Relaxed structures: I41/amd Mo2N(001) on P63/mmc Hf(10-11)

3 cells of Mo2N(001) on 3 of Hf(10-11), with [110] along [2-1-1-3]; the film is strained by +3.2% and −2.4% in the plane and +0.7% along its normal. The learned potential PET-MAD placed the film on the substrate, for up to three pairs of terminations. DFT then relaxed up to 6 Å on each side of the interface, with the rest of the substrate held and the rest of the film rigid, and the same atoms of each slab alone.

The interface (30 Hf, 36 Mo and 18 N atoms), relaxed in r2SCAN+rVV10:
84
Lattice="1.5914 5.7287 0 -9.5482 0 0 0 0 35.84" pbc="T T F"
Hf -6.365 1.159 6.827
Hf -3.182 1.159 6.827
Hf 0.001 1.159 6.827
Hf -6.37 4.307 7.195
Hf -3.187 4.307 7.195
Hf -0.004 4.307 7.195
Hf -7.954 2.428 9.078
Hf -4.772 2.428 9.078
Hf -1.589 2.428 9.078
Hf -7.96 5.523 9.552
Hf -4.777 5.523 9.552
Hf -1.594 5.523 9.552
Hf -6.365 3.735 11.565
Hf -3.183 3.735 11.565
Hf 0 3.735 11.565
Hf -7.957 1.092 11.968
Hf -4.774 1.092 11.968
Hf -1.591 1.092 11.968
Hf -1.6 5.021 13.972
Hf -4.794 5.066 13.963
Hf -8.02 5.022 14.095
Hf -6.359 2.428 14.326
Hf -3.146 2.356 14.294
Hf 0.078 2.348 14.407
Hf -4.885 0.834 16.412
Hf -4.285 3.73 16.64
Hf -1.511 1.016 16.705
Hf -7.962 0.287 16.758
Hf -7.751 3.338 16.864
Hf -1.261 4.093 16.877
N -4.674 2.15 18.126
N -8.267 0.225 18.943
Mo 0.113 2.131 18.872
Mo 0.905 5.031 18.929
Mo -3.636 0.349 18.984
Mo -6.431 1.254 19.036
Mo -5.718 3.96 19.007
N -1.041 4.068 19
Mo -2.86 2.986 19.071
Mo -7.561 3.065 20.744
Mo -1.75 1.203 20.759
Mo -3.878 5.02 20.778
Mo -8.35 0.255 21.009
Mo -4.664 2.142 21.031
N 0.113 2.154 20.999
Mo -0.967 4.034 21.045
N -3.608 0.234 21.068
N -5.731 4.07 21.094
Mo -6.538 1.192 22.872
N -1.746 1.192 22.869
N -7.58 3.108 22.858
Mo -2.788 3.111 22.878
N -3.871 5.02 22.881
Mo 0.918 4.995 22.897
Mo -3.575 0.199 23.127
Mo 0.109 2.145 23.091
Mo -5.756 4.112 23.141
Mo -8.361 0.208 24.77
Mo -4.648 2.118 24.77
Mo -0.935 4.027 24.77
N -6.594 1.327 24.984
Mo -1.791 1.279 24.961
Mo -7.626 3.189 24.961
N -2.881 3.237 24.984
Mo -3.913 5.098 24.961
N 0.833 5.146 24.984
N -8.447 0.369 26.846
N -4.734 2.278 26.846
N -1.021 4.188 26.846
Mo -3.64 0.296 26.95
Mo 0.073 2.206 26.95
Mo -5.762 4.115 26.95
Mo -6.532 1.213 27.087
Mo -2.819 3.122 27.087
Mo 0.894 5.032 27.087
Mo -8.341 0.205 28.84
Mo -1.816 1.329 28.768
Mo -4.627 2.115 28.84
Mo -7.651 3.238 28.768
Mo -0.914 4.025 28.84
Mo -3.938 5.148 28.768
N -3.586 0.217 29.128
N 0.127 2.127 29.128
N -5.708 4.036 29.128

The strained slab of I41/amd Mo2N(001) alone (36 Mo and 18 N atoms), relaxed in r2SCAN+rVV10:
54
Lattice="1.5914 5.7287 0 -9.5482 0 0 0 0 24" pbc="T T F"
N -8.35 0.048 6.768
N -4.637 1.958 6.768
N -0.923 3.868 6.768
Mo -3.579 0.052 7.068
Mo 0.134 1.962 7.068
Mo -5.701 3.871 7.067
Mo -6.487 0.989 7.178
Mo -2.774 2.899 7.178
Mo 0.939 4.809 7.178
Mo -1.706 0.982 8.794
Mo -7.541 2.891 8.794
Mo -3.828 4.801 8.794
Mo -8.362 0.065 8.932
Mo -4.649 1.975 8.933
Mo -0.936 3.884 8.932
N -3.581 0.063 9.079
N 0.132 1.972 9.079
N -5.703 3.882 9.079
N -1.72 1.019 10.922
N -7.555 2.928 10.922
N -3.841 4.838 10.922
Mo -6.491 1.007 10.965
Mo -2.778 2.917 10.965
Mo 0.935 4.827 10.965
Mo -3.611 0.122 11.186
Mo 0.102 2.031 11.186
Mo -5.733 3.941 11.186
Mo -8.378 0.092 12.823
Mo -4.665 2.002 12.823
Mo -0.952 3.912 12.823
N -6.611 1.211 13.037
Mo -1.809 1.164 13.014
Mo -7.644 3.073 13.014
N -2.898 3.121 13.037
Mo -3.93 4.983 13.014
N 0.816 5.031 13.037
N -8.464 0.253 14.899
N -4.751 2.163 14.899
N -1.038 4.072 14.899
Mo -3.657 0.181 15.003
Mo 0.056 2.09 15.003
Mo -5.779 4 15.003
Mo -6.549 1.097 15.14
Mo -2.836 3.007 15.14
Mo 0.877 4.916 15.14
Mo -1.833 1.213 16.821
Mo -7.668 3.123 16.821
Mo -3.955 5.032 16.821
Mo -8.358 0.09 16.893
Mo -4.644 2 16.893
Mo -0.931 3.909 16.893
N -3.603 0.101 17.181
N 0.11 2.011 17.181
N -5.725 3.921 17.181
